Relaxed surfaces of MgAu2O4 (P21/c)

Miller indices refer to the conventional cell with roughly a = 3.3 Å, b = 9.6 Å, c = 5.4 Å, beta = 90.8°. A slab's termination, or an adsorbate's site, needn't be the most stable one. Unless it was free, the lattice is the bulk crystal's, which may come from another functional.

A (100) slab (16 Au, 8 Mg and 32 O atoms), relaxed in r2SCAN:
56
Lattice="5.4 0 0 0 9.6133 0 0 0 27.5225" pbc="T T F"
O 4.062 2.511 7.144
O 1.538 2.604 7.128
Mg 2.735 4.06 7.592
Au 2.757 1.279 8.031
Au 0.077 3.455 8.128
O 1.316 0.183 8.82
O 1.356 4.966 8.797
O 3.928 9.417 8.805
O 4.015 4.549 8.943
Au 5.131 6.14 9.438
Au 2.406 8.278 9.427
O 3.431 6.758 10.216
O 0.694 7.654 10.207
Mg 5.323 0.026 10.338
Mg 2.648 4.866 10.583
O 4.639 1.982 10.685
O 1.934 2.915 10.697
Au 2.919 1.373 11.461
Au 0.222 3.488 11.52
O 1.276 0.311 12.053
O 3.978 9.358 12.068
O 3.985 4.537 12.164
O 1.283 5.115 12.161
Au 5.041 6.177 12.748
Au 2.338 8.308 12.691
O 3.317 6.783 13.508
O 0.625 7.723 13.497
Mg 5.304 0.042 13.693
Mg 2.611 4.849 13.829
O 4.599 1.976 14.014
O 1.89 2.916 14.025
Au 2.875 1.371 14.775
Au 0.177 3.501 14.832
O 1.232 0.308 15.362
O 3.931 9.344 15.358
O 3.937 4.551 15.455
O 1.24 5.117 15.469
Au 2.293 8.294 16.003
Au 4.997 6.18 16.061
O 3.277 6.788 16.837
O 0.581 7.722 16.826
Mg 5.268 0.059 16.94
Mg 2.592 4.833 17.184
O 4.485 1.951 17.307
O 1.822 2.848 17.315
Au 2.784 1.334 18.084
Au 0.109 3.471 18.096
O 3.901 9.356 18.58
O 1.159 0.159 18.726
O 3.987 4.61 18.717
O 1.2 4.99 18.703
Au 2.438 8.262 19.394
Au 5.159 6.085 19.492
Mg 5.18 8.866 19.93
O 3.854 7.318 20.379
O 0.977 7.411 20.394

A (100) slab (32 Au, 16 Mg and 64 O atoms), relaxed in r2SCAN with the first 44 atoms held:
112
Lattice="9.6133 0 0 0 10.8001 0 0 0 27.2629" pbc="T T F"
Au 1.342 2.477 11.508
Au 3.465 5.177 11.508
Au 1.342 7.877 11.508
Au 3.465 10.577 11.508
O 4.519 1.421 12.107
O 9.326 1.417 12.115
O 0.288 4.121 12.107
O 5.094 4.117 12.115
O 4.519 6.821 12.107
O 9.326 6.817 12.115
O 0.288 9.521 12.107
O 5.094 9.517 12.115
Au 6.149 0.362 12.714
Au 8.271 3.062 12.714
Au 6.149 5.762 12.714
Au 8.271 8.462 12.714
O 6.742 2.079 13.502
O 7.678 4.779 13.502
O 6.742 7.479 13.502
O 7.678 10.179 13.502
Mg 0 0.092 13.761
Mg 4.807 2.792 13.761
Mg 0 5.492 13.761
Mg 4.807 8.192 13.761
O 1.935 0.806 14.021
O 2.872 3.506 14.021
O 1.935 6.206 14.021
O 2.872 8.906 14.021
Au 1.342 2.523 14.809
Au 3.465 5.223 14.809
Au 1.342 7.923 14.809
Au 3.465 10.623 14.809
O 4.519 1.468 15.407
O 9.326 1.463 15.416
O 0.288 4.168 15.407
O 5.094 4.163 15.416
O 4.519 6.868 15.407
O 9.326 6.863 15.416
O 0.288 9.568 15.407
O 5.094 9.563 15.416
Au 6.149 0.408 16.014
Au 8.271 3.108 16.014
Au 6.149 5.808 16.014
Au 8.271 8.508 16.014
O 1.809 6.761 6.481
O 3.366 9.254 6.574
O 2.127 0.864 7.133
Mg 3.583 7.461 7.112
O 2.731 3.573 7.227
Au 1.055 8.299 7.507
Mg 0.448 10.783 7.545
Mg 4.427 2.788 7.745
Mg 0.666 5.708 7.69
Au 3.723 10.613 7.88
Au 1.31 2.48 8.009
Au 3.318 5.18 8.309
O 9.327 1.377 8.685
O 0.244 4.05 8.659
O 5.185 9.536 8.731
O 5.545 3.831 8.831
O 4.518 6.768 8.797
O 9.064 6.584 8.924
O 0.201 9.471 8.909
O 4.502 1.348 9.012
Au 8.266 2.99 9.396
Au 6.158 5.642 9.387
Au 8.244 8.328 9.441
Au 6.186 0.301 9.476
O 6.681 7.39 10.178
O 7.695 10.088 10.195
O 6.885 1.943 10.34
O 7.629 4.642 10.268
Mg 4.795 8.152 10.417
Mg 9.583 0.033 10.551
Mg 4.96 2.771 10.581
Mg 9.5 5.485 10.574
O 1.919 0.755 10.706
O 2.896 3.446 10.705
O 1.914 6.149 10.709
O 2.867 8.866 10.698
O 6.746 2.123 16.793
O 7.675 4.824 16.795
O 6.746 7.523 16.793
O 7.675 10.224 16.795
Mg 9.578 0.156 17.129
Mg 4.84 2.847 17.127
Mg 9.578 5.556 17.129
Mg 4.84 8.247 17.127
O 1.912 0.83 17.397
O 2.895 3.518 17.424
O 1.912 6.23 17.397
O 2.895 8.918 17.425
Au 1.304 2.58 18.107
Au 3.488 5.281 18.108
Au 1.304 7.98 18.108
Au 3.488 10.681 18.108
O 4.535 1.481 18.645
O 9.238 1.645 18.582
O 5.18 4.369 18.579
O 4.535 6.881 18.645
O 9.238 7.045 18.582
O 5.18 9.77 18.579
O 0.237 4.181 18.658
O 0.236 9.581 18.658
Au 6.154 0.502 19.407
Au 8.261 3.2 19.379
Au 6.154 5.902 19.406
Au 8.261 8.6 19.38
O 6.728 2.208 20.046
O 6.727 7.608 20.046
O 7.466 4.763 20.247
O 7.464 10.162 20.248

A (100) slab (32 Au, 16 Mg and 64 O atoms), relaxed in r2SCAN with the first 44 atoms held:
112
Lattice="9.6133 0 0 0 10.8001 0 0 0 27.2629" pbc="T T F"
Au 1.342 2.477 11.508
Au 3.465 5.177 11.508
Au 1.342 7.877 11.508
Au 3.465 10.577 11.508
O 4.519 1.421 12.107
O 9.326 1.417 12.115
O 0.288 4.121 12.107
O 5.094 4.117 12.115
O 4.519 6.821 12.107
O 9.326 6.817 12.115
O 0.288 9.521 12.107
O 5.094 9.517 12.115
Au 6.149 0.362 12.714
Au 8.271 3.062 12.714
Au 6.149 5.762 12.714
Au 8.271 8.462 12.714
O 6.742 2.079 13.502
O 7.678 4.779 13.502
O 6.742 7.479 13.502
O 7.678 10.179 13.502
Mg 0 0.092 13.761
Mg 4.807 2.792 13.761
Mg 0 5.492 13.761
Mg 4.807 8.192 13.761
O 1.935 0.806 14.021
O 2.872 3.506 14.021
O 1.935 6.206 14.021
O 2.872 8.906 14.021
Au 1.342 2.523 14.809
Au 3.465 5.223 14.809
Au 1.342 7.923 14.809
Au 3.465 10.623 14.809
O 4.519 1.468 15.407
O 9.326 1.463 15.416
O 0.288 4.168 15.407
O 5.094 4.163 15.416
O 4.519 6.868 15.407
O 9.326 6.863 15.416
O 0.288 9.568 15.407
O 5.094 9.563 15.416
Au 6.149 0.408 16.014
Au 8.271 3.108 16.014
Au 6.149 5.808 16.014
Au 8.271 8.508 16.014
O 1.813 6.76 6.484
O 3.368 9.253 6.572
O 2.127 0.862 7.133
Mg 3.586 7.461 7.113
O 2.733 3.571 7.226
Au 1.06 8.299 7.51
Mg 0.448 10.781 7.545
Mg 4.429 2.788 7.745
Mg 0.667 5.709 7.691
Au 3.724 10.611 7.88
Au 1.31 2.479 8.007
Au 3.318 5.178 8.309
O 9.326 1.377 8.683
O 0.245 4.049 8.659
O 5.186 9.535 8.732
O 5.547 3.831 8.832
O 4.519 6.767 8.797
O 9.064 6.585 8.924
O 0.202 9.471 8.91
O 4.503 1.347 9.012
Au 8.267 2.99 9.396
Au 6.158 5.642 9.388
Au 8.245 8.328 9.441
Au 6.186 0.301 9.477
O 6.682 7.391 10.178
O 7.696 10.088 10.195
O 6.886 1.943 10.339
O 7.631 4.642 10.267
Mg 4.796 8.152 10.418
Mg 9.583 0.033 10.552
Mg 4.96 2.771 10.582
Mg 9.501 5.485 10.574
O 1.919 0.755 10.705
O 2.896 3.446 10.705
O 1.914 6.15 10.709
O 2.867 8.866 10.698
O 6.745 2.124 16.794
O 7.675 4.823 16.793
O 6.745 7.524 16.794
O 7.675 10.224 16.793
Mg 9.578 0.154 17.129
Mg 4.843 2.854 17.131
Mg 9.578 5.554 17.129
Mg 4.843 8.254 17.131
O 1.91 0.821 17.415
O 2.898 3.52 17.417
O 1.91 6.221 17.415
O 2.897 8.92 17.417
Au 1.311 2.578 18.111
Au 3.494 5.278 18.113
Au 1.311 7.978 18.111
Au 3.494 10.678 18.113
O 9.229 1.665 18.576
O 5.189 4.365 18.579
O 9.229 7.065 18.576
O 5.189 9.765 18.579
O 4.54 1.485 18.653
O 0.265 4.186 18.65
O 4.54 6.885 18.653
O 0.264 9.585 18.65
Au 6.15 0.522 19.389
Au 8.269 3.222 19.388
Au 6.149 5.922 19.389
Au 8.269 8.622 19.388
O 6.778 2.208 20.112
O 7.636 4.904 20.117
O 6.779 7.608 20.113
O 7.637 10.304 20.117

A (302) slab (44 Au, 22 Mg and 88 O atoms), relaxed in r2SCAN:
154
Lattice="9.6133 0 0 0 17.579 0 0 0 26.5417" pbc="T T F"
O 2.525 14.991 6.89
O 4.466 0.806 7.318
Au 3.319 16.767 7.307
Mg 3.988 13.938 7.618
O 2.483 12.516 7.814
O 4.981 15.694 7.978
O 2.897 3.341 8.116
Au 1.243 14.096 8.115
Au 6.084 17.522 8.125
O 6.669 1.771 8.229
O 0.185 15.79 8.249
Mg 4.79 2.493 8.391
Au 3.473 5.226 8.401
O 4.479 6.965 8.422
O 1.926 0.695 9.036
O 2.917 9.599 9.031
Au 1.37 2.628 9.154
O 5.184 4.381 9.173
Au 6.177 6.214 9.169
O 6.676 8.073 9.2
Au 3.524 11.486 9.2
O 9.362 13.319 9.236
Au 8.249 14.994 9.177
O 7.651 16.892 9.178
O 0.406 4.386 9.286
O 4.557 13.234 9.338
Mg 9.583 17.546 9.343
Mg 4.784 8.733 9.42
O 1.972 6.993 10.038
Au 8.327 3.64 10.073
O 7.83 5.561 10.083
Au 1.385 8.915 10.12
O 9.374 1.876 10.163
Au 6.182 12.406 10.197
O 2.909 15.803 10.179
Au 3.434 0.132 10.276
O 4.431 1.919 10.328
Mg 0.102 6.199 10.328
O 0.366 10.622 10.26
O 5.083 10.665 10.258
O 6.732 14.311 10.257
Mg 4.852 15.109 10.374
O 6.737 3.052 11.146
O 9.413 8.128 11.138
Au 8.32 9.861 11.096
Mg 0.065 12.507 11.102
Au 6.13 1.163 11.169
O 2.884 4.517 11.198
O 7.735 11.75 11.208
O 1.975 13.322 11.21
Mg 4.824 3.808 11.28
Au 3.438 6.416 11.298
Au 1.37 15.199 11.295
O 0.331 16.967 11.271
O 5.051 17.001 11.293
O 4.441 8.19 11.358
O 7.693 0.536 12.224
Mg 9.612 1.293 12.231
Au 6.13 7.422 12.196
O 6.756 9.291 12.212
O 2.908 10.838 12.233
O 9.35 14.47 12.249
Au 8.29 16.217 12.193
O 1.943 2.013 12.253
Au 1.369 3.901 12.321
O 0.344 5.662 12.284
O 5.052 5.681 12.299
Mg 4.839 10.093 12.313
O 4.522 14.485 12.33
Au 3.482 12.722 12.356
Au 8.29 4.923 13.19
O 7.71 6.812 13.228
Mg 0.017 7.573 13.205
O 0.303 11.952 13.21
O 4.531 3.183 13.277
O 9.337 3.167 13.265
O 1.948 8.316 13.254
Au 1.359 10.209 13.287
O 5.109 11.977 13.332
Au 6.166 13.719 13.255
O 6.755 15.612 13.288
Mg 4.824 16.355 13.337
O 2.903 17.116 13.314
Au 3.483 1.426 13.352
O 0.245 0.668 14.243
Au 6.176 2.448 14.221
O 9.329 9.443 14.212
Au 8.288 11.206 14.185
Mg 0.033 13.835 14.229
O 5.15 0.687 14.258
O 6.75 4.336 14.289
Mg 4.805 5.056 14.31
O 2.886 5.813 14.317
Au 3.483 7.711 14.349
O 4.543 9.458 14.293
O 7.714 13.09 14.309
O 1.95 14.637 14.33
Au 1.323 16.507 14.346
O 0.244 6.927 15.249
Au 6.177 8.729 15.246
O 9.247 15.738 15.184
Au 8.244 17.512 15.244
O 7.691 1.832 15.344
Mg 0.017 2.541 15.262
O 5.138 6.961 15.271
O 6.782 10.606 15.332
O 2.928 12.179 15.334
O 1.931 3.297 15.396
Au 1.324 5.186 15.372
Mg 4.871 11.421 15.439
Au 3.513 14.067 15.446
O 4.607 15.8 15.403
Mg 4.909 0.15 16.214
O 9.238 4.43 16.213
Mg 0.045 8.819 16.168
Au 8.241 6.217 16.265
O 1.925 9.617 16.284
Au 1.376 11.522 16.344
O 0.276 13.263 16.284
O 5.172 13.306 16.281
O 4.567 4.473 16.378
O 7.716 8.125 16.363
Au 6.192 15.013 16.421
O 3.023 0.788 16.459
Au 3.521 2.709 16.469
O 6.779 16.935 16.504
Mg 9.591 15.195 17.122
Mg 4.777 6.382 17.198
O 9.363 10.694 17.203
O 5.212 1.963 17.256
O 4.556 10.609 17.306
Au 8.33 12.442 17.342
O 1.869 15.855 17.341
Au 1.37 0.135 17.372
O 0.377 1.968 17.369
Au 6.177 3.721 17.387
O 2.844 7.037 17.364
Au 3.443 8.934 17.365
O 6.732 5.654 17.506
O 7.724 14.329 17.51
Au 8.279 1.123 18.141
O 9.285 16.963 18.12
Mg 9.597 3.856 18.15
O 1.863 4.578 18.313
O 4.992 8.138 18.293
O 7.703 3.009 18.426
Au 1.277 6.406 18.416
Au 6.049 9.832 18.427
O 0.175 8.234 18.564
O 7.289 11.412 18.728
Mg 8.795 9.99 18.923
O 9.273 5.543 19.224
Au 8.126 7.161 19.235
O 7.332 8.937 19.652

A (111) slab (16 Au, 8 Mg and 32 O atoms), relaxed in r2SCAN:
56
Lattice="6.3683 0 0 1.7502 10.0124 0 0 0 23.8954" pbc="T T F"
O 5.027 3.979 7.171
Au 3.133 4.55 7.275
O 1.419 5.613 7.268
O 3.774 1.31 7.488
O 4.273 8.986 7.502
Au 5.546 2.187 7.866
Au 6.111 9.446 7.882
Mg 5.867 5.681 7.998
Mg 1.829 0.745 8.101
O 1.09 2.696 8.2
O 6.554 7.572 8.429
O 6.154 0.358 8.461
O 3.825 5.933 8.633
Au 2.066 7 8.572
Au 1.454 3.793 9.847
O 3.34 3.203 9.934
O 6.076 4.864 9.859
O 2.021 0.531 10.132
O 2.5 8.176 10.128
Mg 6.355 0.015 10.587
Mg 4.051 5.003 10.616
Au 4.374 8.654 10.564
Au 3.77 1.413 10.676
O 5.648 1.915 11.029
O 4.803 6.821 11.188
O 6.095 9.553 11.22
Au 6.671 6.176 11.299
O 2.012 5.054 11.353
O 4.357 4.176 12.542
Au 6.065 3.054 12.597
O 1.565 2.409 12.707
O 2.024 9.689 12.675
O 7.088 7.315 12.867
Au 2.598 7.817 13.22
Au 1.995 0.576 13.331
Mg 2.317 4.227 13.279
Mg 6.382 9.215 13.308
O 3.868 1.055 13.767
O 4.347 8.699 13.763
O 6.661 4.366 14.036
Au 4.914 5.438 14.048
O 3.029 6.027 13.961
Au 4.302 2.231 15.324
O 2.543 3.297 15.262
O 6.583 8.873 15.434
O 6.183 1.658 15.467
O 5.278 6.534 15.695
Mg 4.539 8.485 15.795
Mg 6.87 3.549 15.898
Au 7.19 7.043 16.029
Au 2.008 9.797 16.014
O 2.095 0.244 16.394
O 2.594 7.92 16.408
O 4.95 3.617 16.627
Au 3.235 4.68 16.621
O 1.342 5.251 16.725

A (101) slab (16 Au, 8 Mg and 32 O atoms), relaxed in r2SCAN:
56
Lattice="6.3683 0 0 0 9.6133 0 0 0 25.5249" pbc="T T F"
O 3.728 0.357 7.358
Au 5.463 1.343 7.599
O 0.991 1.924 7.634
Mg 1.821 0.049 8.036
O 2.503 7.769 7.953
Au 4.339 8.27 8.221
O 6.154 9.259 8.511
O 6.085 4.413 8.647
Au 1.481 3.45 8.802
O 3.387 2.88 9.003
O 4.814 6.618 9.24
Mg 4.127 4.744 9.393
Au 0.339 6.103 9.535
O 2.065 5.055 9.911
O 2.001 0.383 10.051
Au 3.76 1.388 10.3
O 5.648 1.936 10.513
Mg 6.354 0 10.686
O 0.75 7.699 10.679
Au 2.613 8.304 11
O 4.337 4.484 11.406
O 4.317 9.375 11.394
Au 6.073 3.457 11.716
O 1.58 2.886 11.946
Mg 2.302 4.823 12.035
O 3.056 6.74 12.14
Au 4.929 6.153 12.407
O 0.279 0.295 12.759
O 0.28 5.101 12.766
Au 1.998 1.346 13.118
O 3.871 1.933 13.385
Mg 4.625 0.016 13.49
O 5.347 7.692 13.579
Au 0.854 8.264 13.809
O 2.61 4.568 14.131
O 2.59 9.291 14.119
Au 4.314 3.497 14.525
O 6.177 2.893 14.846
Mg 0.573 4.807 14.839
O 1.279 6.743 15.012
Au 3.167 6.194 15.225
O 4.927 5.19 15.474
O 4.862 0.249 15.614
Au 0.22 1.297 15.99
Mg 2.801 9.55 16.132
O 2.114 1.812 16.285
O 3.54 7.687 16.522
Au 5.447 8.257 16.723
O 0.842 9.22 16.878
O 0.773 4.453 17.014
Au 2.588 3.464 17.304
Mg 5.106 4.855 17.489
O 4.424 2.962 17.572
Au 1.465 6.15 17.926
O 5.936 6.731 17.89
O 3.199 5.164 18.167
